Relaxed structures: P42/mnm MoO2(101) on C2/c Nb2O5(100)

1 cell of MoO2(101) on 1 of Nb2O5(100), with [010] along [010]; the film is strained by −0.9% and −1.1% in the plane and +1.0% along its normal. The learned potential PET-MAD placed the film on the substrate, for up to three pairs of terminations. DFT then relaxed up to 6 Å on each side of the interface, with the rest of the substrate held and the rest of the film rigid, and the same atoms of each slab alone.

The strained slab of P42/mnm MoO2(101) alone (10 Mo and 20 O atoms), relaxed in r2SCAN+rVV10:
30
Lattice="4.868 0 0 0 5.5447 0 0 0 24" pbc="T T F"
O 2.357 1.487 6.638
O 2.508 4.26 6.637
Mo 1.297 0.077 7.185
Mo 3.568 2.85 7.186
O 4.645 1.018 7.858
O 0.22 3.79 7.86
O 2.669 2.718 8.914
O 2.195 5.489 8.914
Mo 3.645 1.071 9.693
Mo 1.219 3.842 9.696
O 0.156 2.282 10.271
O 4.708 5.054 10.27
O 2.578 1.498 11.309
O 2.285 4.27 11.312
Mo 1.215 2.718 11.909
Mo 3.649 5.495 11.906
O 0.225 1.086 12.681
O 4.635 3.861 12.685
O 2.205 2.679 13.67
O 2.656 5.453 13.669
Mo 1.277 1.041 14.466
Mo 3.587 3.817 14.466
O 4.735 2.279 15.042
O 0.127 5.051 15.046
O 2.317 1.399 16.167
O 2.542 4.169 16.173
Mo 3.803 2.67 16.654
Mo 1.063 5.441 16.656
O 4.764 1.122 17.416
O 0.096 3.894 17.417
